Relaxed structures: I-42d ZnSnP2(101) on P63/mmc WSe2(0001)

2 cells of ZnSnP2(101) on 8 of WSe2(0001), with [010] along [1-100]; the film is strained by +4.6% and +1.5% in the plane and −1.8% along its normal. The learned potential PET-MAD placed the film on the substrate, for up to three pairs of terminations. DFT then relaxed up to 6 Å on each side of the interface, with the rest of the substrate held and the rest of the film rigid, and the same atoms of each slab alone.

The interface (40 P, 64 Se, 20 Sn, 32 W and 20 Zn atoms), relaxed in r2SCAN+rVV10:
176
Lattice="0 5.7146 0 -13.1973 0 0 0 0 64" pbc="T T F"
Se -11.541 0.946 6.754
Se -8.242 0.946 6.754
Se -4.942 0.946 6.754
Se -1.643 0.946 6.754
Se -13.191 3.803 6.754
Se -9.892 3.803 6.754
Se -6.592 3.803 6.754
Se -3.293 3.803 6.754
W -13.194 1.898 8.418
W -9.894 1.898 8.418
W -6.595 1.898 8.418
W -3.296 1.898 8.418
W -11.544 4.755 8.418
W -8.245 4.755 8.418
W -4.945 4.755 8.418
W -1.646 4.755 8.418
Se -11.544 0.945 10.078
Se -8.245 0.945 10.078
Se -4.945 0.945 10.078
Se -1.646 0.945 10.078
Se -13.193 3.803 10.078
Se -9.894 3.803 10.078
Se -6.595 3.803 10.078
Se -3.296 3.803 10.078
Se -9.898 1.905 13.394
Se -6.599 1.905 13.394
Se -3.299 1.905 13.394
Se 0 1.905 13.394
Se -11.548 4.762 13.394
Se -8.248 4.762 13.394
Se -4.949 4.762 13.394
Se -1.65 4.762 13.394
W -11.548 0.952 15.061
W -8.248 0.952 15.061
W -4.949 0.952 15.061
W -1.65 0.952 15.061
W -9.898 3.81 15.061
W -6.599 3.81 15.061
W -3.299 3.81 15.061
W 0 3.81 15.061
Se -9.898 1.905 16.727
Se -6.599 1.905 16.727
Se -3.299 1.905 16.727
Se 0 1.905 16.727
Se -11.548 4.762 16.727
Se -8.248 4.762 16.727
Se -4.949 4.762 16.727
Se -1.65 4.762 16.727
Se -11.548 0.952 19.936
Se -8.248 0.952 19.936
Se -4.949 0.952 19.936
Se -1.65 0.952 19.936
Se -9.898 3.81 19.936
Se -6.599 3.81 19.936
Se -3.299 3.81 19.936
Se 0 3.81 19.936
W -9.898 1.905 21.602
W -6.599 1.905 21.602
W -3.299 1.905 21.602
W 0 1.905 21.602
W -11.548 4.762 21.602
W -8.248 4.762 21.602
W -4.949 4.762 21.602
W -1.65 4.762 21.602
Se -11.548 0.952 23.268
Se -8.248 0.952 23.268
Se -4.949 0.952 23.268
Se -1.65 0.952 23.268
Se -9.898 3.81 23.268
Se -6.599 3.81 23.268
Se -3.299 3.81 23.268
Se 0 3.81 23.268
Se -13.153 0.016 26.505
Se -9.878 0.019 26.526
Se -6.594 0.022 26.495
Se -3.267 0.015 26.475
Se -11.518 2.872 26.526
Se -8.241 2.876 26.518
Se -4.936 2.871 26.49
Se -1.616 2.86 26.501
W -4.926 4.793 28.135
W -1.617 4.778 28.143
W -13.167 1.91 28.177
W -9.876 1.919 28.195
W -6.585 1.92 28.165
W -3.282 1.911 28.153
W -11.523 4.776 28.19
W -8.225 4.782 28.181
Se -13.182 0.008 29.844
Se -6.563 0.017 29.836
Se -8.219 2.878 29.849
Se -4.934 2.898 29.794
Se -1.641 2.872 29.815
Se -3.264 5.712 29.799
Se -9.871 0.011 29.861
Se -11.529 2.87 29.858
P -4.166 1.478 32.462
Zn -2.555 3.025 32.614
P -7.858 1.556 33.474
P -1.171 4.59 33.493
Zn -5.8 2.694 33.57
Sn -3.196 0.183 34.344
P -11.819 1.514 34.667
Sn -9.685 2.743 34.698
P -5.182 4.412 34.984
Sn -0.517 3.086 35.449
Sn -7.131 0.202 35.502
P -2.517 1.68 36.28
P -9.187 4.6 36.271
Zn -11.142 0.291 36.685
Zn -4.451 3.038 36.789
P -13.033 4.651 37.338
P -6.446 1.784 37.367
Zn -1.776 0.218 37.978
Zn -8.39 3.076 37.998
P -10.303 1.686 38.481
P -3.705 4.543 38.481
Sn -5.734 0.221 39.212
Sn -12.332 3.079 39.212
P -1.114 1.565 39.828
P -7.712 4.423 39.828
Sn -9.689 0.222 40.443
Sn -3.091 3.079 40.443
P -5.122 1.687 41.173
P -11.72 4.544 41.173
Zn -0.452 0.22 41.685
Zn -7.05 3.078 41.685
P -9.027 1.799 42.301
P -2.429 4.656 42.301
Zn -4.409 0.222 42.919
Zn -11.007 3.079 42.919
P -12.934 1.686 43.429
P -6.335 4.543 43.429
Sn -8.364 0.221 44.16
Sn -1.766 3.079 44.16
P -3.744 1.565 44.777
P -10.343 4.423 44.777
Sn -12.32 0.222 45.392
Sn -5.721 3.079 45.392
P -7.752 1.687 46.121
P -1.154 4.544 46.121
Zn -3.082 0.22 46.633
Zn -9.681 3.078 46.633
P -11.658 1.799 47.249
P -5.059 4.656 47.249
Zn -7.039 0.222 47.867
Zn -0.441 3.079 47.867
P -2.367 1.686 48.378
P -8.966 4.543 48.378
Sn -10.995 0.221 49.109
Sn -4.396 3.079 49.109
P -6.375 1.565 49.725
P -12.973 4.423 49.725
Sn -1.753 0.222 50.34
Sn -8.352 3.079 50.34
P -10.383 1.687 51.07
P -3.784 4.544 51.07
Zn -5.713 0.22 51.582
Zn -12.312 3.078 51.582
P -1.053 1.794 52.203
P -7.658 4.632 52.197
Zn -9.65 0.193 52.785
Zn -2.936 3.142 52.852
P -4.901 1.744 53.273
P -11.566 4.529 53.301
Sn -0.377 0.238 54.098
Sn -6.959 3.038 54.056
P -8.912 1.538 54.622
P -2.279 4.377 54.859
Sn -4.407 5.619 54.861
Sn -10.859 3.081 55.27
P -12.886 1.736 56.059
P -6.232 4.416 56.063
Zn -8.339 5.507 56.084
Zn -11.45 0.182 56.822
P -9.969 4.309 57.277

The strained slab of I-42d ZnSnP2(101) alone (40 P, 20 Sn and 20 Zn atoms), relaxed in r2SCAN+rVV10:
80
Lattice="0 5.7146 0 -13.1973 0 0 0 0 38.4" pbc="T T F"
P -4.106 1.456 6.693
Zn -2.609 3.031 7.144
P -7.82 1.552 7.921
Zn -5.718 2.644 7.918
P -1.175 4.585 7.904
Sn -3.205 0.221 8.688
P -11.797 1.529 9.114
Sn -9.646 2.736 9.152
P -5.153 4.402 9.356
Sn -7.104 0.182 9.925
Sn -0.508 3.1 9.876
P -2.517 1.677 10.668
P -9.168 4.606 10.711
Zn -11.135 0.291 11.116
Zn -4.43 3.054 11.191
P -6.418 1.78 11.779
P -13.027 4.659 11.768
Zn -1.777 0.228 12.388
Zn -8.367 3.068 12.421
P -10.288 1.685 12.9
P -3.689 4.542 12.9
Sn -5.718 0.22 13.632
Sn -12.317 3.078 13.632
P -1.098 1.564 14.248
P -7.697 4.422 14.248
Sn -9.674 0.221 14.863
Sn -3.075 3.078 14.863
P -5.106 1.686 15.593
P -11.705 4.543 15.593
Zn -0.436 0.219 16.105
Zn -7.035 3.077 16.105
P -9.012 1.798 16.721
P -2.413 4.655 16.721
Zn -4.393 0.221 17.339
Zn -10.992 3.078 17.339
P -12.918 1.685 17.849
P -6.32 4.542 17.849
Sn -8.349 0.22 18.58
Sn -1.75 3.078 18.58
P -3.729 1.564 19.197
P -10.327 4.422 19.197
Sn -12.304 0.221 19.812
Sn -5.706 3.078 19.812
P -7.737 1.686 20.541
P -1.138 4.543 20.541
Zn -3.067 0.219 21.053
Zn -9.665 3.077 21.053
P -11.643 1.798 21.669
P -5.044 4.655 21.669
Zn -7.024 0.221 22.287
Zn -0.425 3.078 22.287
P -2.352 1.685 22.797
P -8.95 4.542 22.797
Sn -10.979 0.22 23.529
Sn -4.381 3.078 23.529
P -6.359 1.564 24.145
P -12.958 4.422 24.145
Sn -1.738 0.221 24.76
Sn -8.336 3.078 24.76
P -10.367 1.686 25.49
P -3.769 4.543 25.49
Zn -5.697 0.219 26.001
Zn -12.296 3.077 26.001
P -1.037 1.793 26.623
P -7.642 4.631 26.617
Zn -9.635 0.192 27.205
Zn -2.921 3.14 27.271
P -4.886 1.742 27.693
P -11.55 4.528 27.721
Sn -0.361 0.237 28.518
Sn -6.943 3.037 28.476
P -8.896 1.537 29.042
P -2.263 4.376 29.279
Sn -4.392 5.618 29.281
Sn -10.843 3.08 29.69
P -12.871 1.735 30.479
P -6.216 4.415 30.483
Zn -8.323 5.506 30.504
Zn -11.435 0.181 31.242
P -9.954 4.308 31.696

The interface (40 P, 64 Se, 20 Sn, 32 W and 20 Zn atoms), relaxed in r2SCAN+rVV10:
176
Lattice="0 5.7146 0 -13.1973 0 0 0 0 64" pbc="T T F"
Se -11.541 0.946 7.098
Se -8.242 0.946 7.098
Se -4.942 0.946 7.098
Se -1.643 0.946 7.098
Se -13.191 3.803 7.098
Se -9.892 3.803 7.098
Se -6.592 3.803 7.098
Se -3.293 3.803 7.098
W -13.194 1.898 8.761
W -9.894 1.898 8.761
W -6.595 1.898 8.761
W -3.296 1.898 8.761
W -11.544 4.755 8.761
W -8.245 4.755 8.761
W -4.945 4.755 8.761
W -1.646 4.755 8.761
Se -11.544 0.945 10.422
Se -8.245 0.945 10.422
Se -4.945 0.945 10.422
Se -1.646 0.945 10.422
Se -13.193 3.803 10.422
Se -9.894 3.803 10.422
Se -6.595 3.803 10.422
Se -3.296 3.803 10.422
Se -9.898 1.905 13.738
Se -6.599 1.905 13.738
Se -3.299 1.905 13.738
Se 0 1.905 13.738
Se -11.548 4.762 13.738
Se -8.248 4.762 13.738
Se -4.949 4.762 13.738
Se -1.65 4.762 13.738
W -11.548 0.952 15.404
W -8.248 0.952 15.404
W -4.949 0.952 15.404
W -1.65 0.952 15.404
W -9.898 3.81 15.404
W -6.599 3.81 15.404
W -3.299 3.81 15.404
W 0 3.81 15.404
Se -9.898 1.905 17.07
Se -6.599 1.905 17.07
Se -3.299 1.905 17.07
Se 0 1.905 17.07
Se -11.548 4.762 17.07
Se -8.248 4.762 17.07
Se -4.949 4.762 17.07
Se -1.65 4.762 17.07
Se -11.548 0.952 20.279
Se -8.248 0.952 20.279
Se -4.949 0.952 20.279
Se -1.65 0.952 20.279
Se -9.898 3.81 20.279
Se -6.599 3.81 20.279
Se -3.299 3.81 20.279
Se 0 3.81 20.279
W -9.898 1.905 21.945
W -6.599 1.905 21.945
W -3.299 1.905 21.945
W 0 1.905 21.945
W -11.548 4.762 21.945
W -8.248 4.762 21.945
W -4.949 4.762 21.945
W -1.65 4.762 21.945
Se -11.548 0.952 23.612
Se -8.248 0.952 23.612
Se -4.949 0.952 23.612
Se -1.65 0.952 23.612
Se -9.898 3.81 23.612
Se -6.599 3.81 23.612
Se -3.299 3.81 23.612
Se 0 3.81 23.612
Se -13.18 1.913 26.878
Se -9.875 1.918 26.857
Se -6.551 1.933 26.884
Se -3.27 1.925 26.91
Se -11.531 4.768 26.85
Se -8.206 4.779 26.902
Se -4.903 4.788 26.902
Se -1.63 4.778 26.898
W -11.517 0.952 28.527
W -8.22 0.998 28.535
W -13.165 3.823 28.543
W -9.899 3.815 28.525
W -4.92 0.974 28.575
W -1.616 0.965 28.567
W -6.536 3.831 28.566
W -3.265 3.829 28.579
Se -13.148 1.916 30.212
Se -9.886 1.92 30.205
Se -6.582 1.931 30.213
Se -3.258 1.917 30.245
Se -11.521 4.766 30.189
Se -8.227 4.8 30.187
Se -1.601 4.774 30.244
Se -4.906 4.789 30.254
P -7.917 5.633 32.418
Zn -10.021 0.7 33.233
P -5.379 2.356 33.261
P -12.088 5.385 33.279
Zn -3.764 3.893 33.608
Sn -0.82 1.427 33.7
Sn -7.343 3.796 34.083
P -9.39 2.422 34.703
P -2.603 5.415 34.748
Sn -4.702 1.036 35.34
Sn -11.419 3.992 35.266
P -0.129 2.49 35.986
P -6.749 5.368 36.012
Zn -1.973 3.913 36.539
Zn -8.662 1.07 36.55
P -10.596 5.489 37.148
P -3.99 2.654 37.152
Zn -12.552 1.088 37.736
Zn -5.953 3.923 37.768
P -7.862 2.53 38.267
P -1.263 5.388 38.267
Sn -3.292 1.065 38.998
Sn -9.89 3.923 38.998
P -11.869 2.41 39.614
P -5.27 5.267 39.614
Sn -7.247 1.066 40.229
Sn -0.649 3.924 40.229
P -2.68 2.531 40.959
P -9.278 5.389 40.959
Zn -11.207 1.065 41.471
Zn -4.609 3.922 41.471
P -6.586 2.643 42.087
P -13.184 5.5 42.087
Zn -1.967 1.066 42.705
Zn -8.565 3.924 42.705
P -10.492 2.53 43.215
P -3.893 5.388 43.215
Sn -5.923 1.065 43.947
Sn -12.521 3.923 43.947
P -1.302 2.41 44.563
P -7.901 5.267 44.563
Sn -9.878 1.066 45.178
Sn -3.279 3.924 45.178
P -5.311 2.531 45.908
P -11.909 5.389 45.908
Zn -0.64 1.065 46.419
Zn -7.239 3.922 46.419
P -9.216 2.643 47.035
P -2.618 5.5 47.035
Zn -4.597 1.066 47.654
Zn -11.196 3.924 47.654
P -13.123 2.53 48.164
P -6.524 5.388 48.164
Sn -8.553 1.065 48.895
Sn -1.954 3.923 48.895
P -3.933 2.41 49.511
P -10.532 5.267 49.511
Sn -12.508 1.066 50.126
Sn -5.91 3.924 50.126
P -7.941 2.531 50.856
P -1.342 5.389 50.856
Zn -3.271 1.065 51.368
Zn -9.87 3.922 51.368
P -11.808 2.63 51.962
P -5.214 5.497 51.981
Zn -7.223 1.035 52.594
Zn -0.573 3.911 52.581
P -2.463 2.482 53.07
P -9.074 5.334 53.119
Sn -11.038 1.079 53.849
Sn -4.427 3.92 53.825
P -6.554 2.545 54.389
P -13.033 5.276 54.391
Sn -1.764 1.085 55.119
Zn -5.294 1.012 55.446
Sn -8.534 4.127 55.371
Zn -12.527 3.481 55.85
P -10.435 2.411 55.873
P -3.686 5.216 55.895
P -1.2 2.66 56.904

The strained slab of I-42d ZnSnP2(101) alone (40 P, 20 Sn and 20 Zn atoms), relaxed in r2SCAN+rVV10:
80
Lattice="0 5.7146 0 -13.1973 0 0 0 0 38.4" pbc="T T F"
P -7.924 5.619 6.907
Zn -9.823 0.671 7.918
P -5.494 2.384 7.888
P -11.92 5.339 7.865
Zn -3.864 3.902 8.283
Sn -0.644 1.302 8.383
Sn -7.382 3.973 8.684
P -9.345 2.47 9.374
P -2.625 5.432 9.365
Sn -11.354 3.997 9.903
Sn -4.729 1.102 9.955
P -0.108 2.535 10.629
P -6.705 5.393 10.712
Zn -8.61 1.097 11.188
Zn -1.967 3.947 11.17
P -3.966 2.683 11.79
P -10.569 5.528 11.789
Zn -12.52 1.108 12.377
Zn -5.917 3.95 12.414
P -7.833 2.566 12.907
P -1.234 5.423 12.907
Sn -3.263 1.101 13.638
Sn -9.862 3.958 13.638
P -11.841 2.445 14.255
P -5.242 5.302 14.255
Sn -7.219 1.101 14.87
Sn -0.62 3.959 14.87
P -2.651 2.567 15.599
P -9.25 5.424 15.599
Zn -11.179 1.1 16.111
Zn -4.58 3.957 16.111
P -6.557 2.678 16.727
P -13.156 5.535 16.727
Zn -1.938 1.101 17.345
Zn -8.537 3.959 17.345
P -10.464 2.566 17.856
P -3.865 5.423 17.856
Sn -5.894 1.101 18.587
Sn -12.493 3.958 18.587
P -1.274 2.445 19.203
P -7.872 5.302 19.203
Sn -9.849 1.101 19.818
Sn -3.251 3.959 19.818
P -5.282 2.567 20.548
P -11.881 5.424 20.548
Zn -0.612 1.1 21.06
Zn -7.211 3.957 21.06
P -9.188 2.678 21.676
P -2.589 5.535 21.676
Zn -4.569 1.101 22.294
Zn -11.168 3.959 22.294
P -13.094 2.566 22.804
P -6.495 5.423 22.804
Sn -8.525 1.101 23.535
Sn -1.926 3.958 23.535
P -3.904 2.445 24.152
P -10.503 5.302 24.152
Sn -12.48 1.101 24.767
Sn -5.881 3.959 24.767
P -7.913 2.567 25.496
P -1.314 5.424 25.496
Zn -3.243 1.1 26.008
Zn -9.841 3.957 26.008
P -11.78 2.665 26.602
P -5.185 5.532 26.622
Zn -7.195 1.071 27.235
Zn -0.545 3.946 27.222
P -2.435 2.517 27.71
P -9.045 5.37 27.759
Sn -11.009 1.115 28.489
Sn -4.399 3.955 28.466
P -6.525 2.58 29.03
P -13.005 5.311 29.032
Sn -1.735 1.121 29.759
Sn -8.505 4.162 30.011
Zn -5.265 1.048 30.086
P -10.407 2.446 30.513
Zn -12.499 3.516 30.49
P -3.658 5.252 30.536
P -1.172 2.695 31.544
